Relaxed surfaces of ScNi2Si2 (I4/mmm)

Miller indices refer to the conventional cell with roughly a = 3.8 Å, c = 9.4 Å. A slab's termination, or an adsorbate's site, needn't be the most stable one. Unless it was free, the lattice is the bulk crystal's, which may come from another functional.

A (103) slab (6 Ni, 3 Sc and 6 Si atoms), relaxed in RPBE:
15
Lattice="3.8504 0 0 -1.9252 7.5316 0 0 0 21.0782" pbc="T T F"
Si 0 6.681 7.664
Ni 1.925 1.467 7.777
Si 0 2.441 8.302
Sc 1.925 4.649 8.275
Ni 0 0.029 8.59
Ni 0 6.158 9.918
Si 0 3.843 10.241
Sc 1.925 1.626 10.539
Si 1.925 6.941 10.837
Ni 1.925 4.626 11.161
Ni 0 3.224 12.488
Si 0 0.811 12.777
Sc 0 6.136 12.803
Ni 1.925 1.786 13.301
Si 1.925 4.103 13.414

A (103) slab with H added as an adsorbate (1 H, 12 Ni, 6 Sc and 12 Si atoms), relaxed in RPBE with the first 16 atoms held:
31
Lattice="7.7007 0 0 -1.9252 7.5316 0 0 0 21.0782" pbc="T T F"
Si 0 6.681 6.414
Si 3.851 6.681 6.414
Ni 1.925 1.467 6.527
Ni 5.776 1.467 6.527
Sc 1.925 4.649 7.025
Sc 5.776 4.649 7.025
Si 0 2.441 7.052
Si 3.85 2.441 7.052
Ni 0 0.029 7.34
Ni 3.851 0.029 7.34
Ni 0 6.158 8.668
Ni 3.85 6.158 8.668
Si 0 3.843 8.991
Si 3.85 3.843 8.991
Sc 1.925 1.626 9.289
Sc 5.776 1.626 9.289
Si 1.926 6.936 9.589
Si 5.775 6.932 9.597
Ni 1.926 4.627 9.924
Ni 5.775 4.625 9.916
Ni 0.005 3.248 11.246
Ni 3.846 3.235 11.242
Si 3.849 0.829 11.512
Si 0.002 0.852 11.491
Sc 0.003 6.166 11.567
Sc 3.849 6.166 11.57
Ni 1.927 1.81 12.042
Ni 5.775 1.777 12.105
Si 5.773 4.068 12.126
Si 1.928 4.142 12.193
H 5.759 5.417 13

A (103) slab with H added as an adsorbate (1 H, 12 Ni, 6 Sc and 12 Si atoms), relaxed in RPBE with the first 16 atoms held:
31
Lattice="7.7007 0 0 -1.9252 7.5316 0 0 0 21.0782" pbc="T T F"
Si 0 6.681 6.414
Si 3.851 6.681 6.414
Ni 1.925 1.467 6.527
Ni 5.776 1.467 6.527
Sc 1.925 4.649 7.025
Sc 5.776 4.649 7.025
Si 0 2.441 7.052
Si 3.85 2.441 7.052
Ni 0 0.029 7.34
Ni 3.851 0.029 7.34
Ni 0 6.158 8.668
Ni 3.85 6.158 8.668
Si 0 3.843 8.991
Si 3.85 3.843 8.991
Sc 1.925 1.626 9.289
Sc 5.776 1.626 9.289
Si 5.775 6.936 9.598
Si 1.925 6.953 9.569
Ni 1.925 4.649 9.922
Ni 5.775 4.621 9.918
Ni -0.004 3.27 11.241
Ni 3.854 3.277 11.252
Si -0.005 0.838 11.512
Si 3.855 0.855 11.547
Sc 0.039 6.188 11.583
Sc 3.813 6.192 11.584
Ni 1.919 1.815 12.015
Ni 5.78 1.845 12.01
Si 1.923 4.108 12.163
Si 5.776 4.172 12.186
H 1.928 6.889 12.422

A (103) slab with N added as an adsorbate (1 N, 12 Ni, 6 Sc and 12 Si atoms), relaxed in RPBE with the first 16 atoms held:
31
Lattice="7.7007 0 0 -1.9252 7.5316 0 0 0 21.0782" pbc="T T F"
Si 0 6.681 6.414
Si 3.851 6.681 6.414
Ni 1.925 1.467 6.527
Ni 5.776 1.467 6.527
Sc 1.925 4.649 7.025
Sc 5.776 4.649 7.025
Si 0 2.441 7.052
Si 3.85 2.441 7.052
Ni 0 0.029 7.34
Ni 3.851 0.029 7.34
Ni 0 6.158 8.668
Ni 3.85 6.158 8.668
Si 0 3.843 8.991
Si 3.85 3.843 8.991
Sc 1.925 1.626 9.289
Sc 5.776 1.626 9.289
Si 5.773 6.936 9.62
Si 1.927 6.955 9.572
Ni 1.922 4.603 9.88
Ni 5.78 4.643 9.933
Ni -0.007 3.221 11.22
Ni 3.864 3.286 11.227
Si 3.858 0.965 11.388
Si -0.014 0.828 11.534
Sc 0.199 6.222 11.772
Sc 3.639 6.206 11.78
Ni 1.922 1.772 12.09
Ni 5.775 1.818 12.079
Si 1.918 4.029 12.172
Si 5.791 4.128 12.174
N 1.908 5.624 12.81
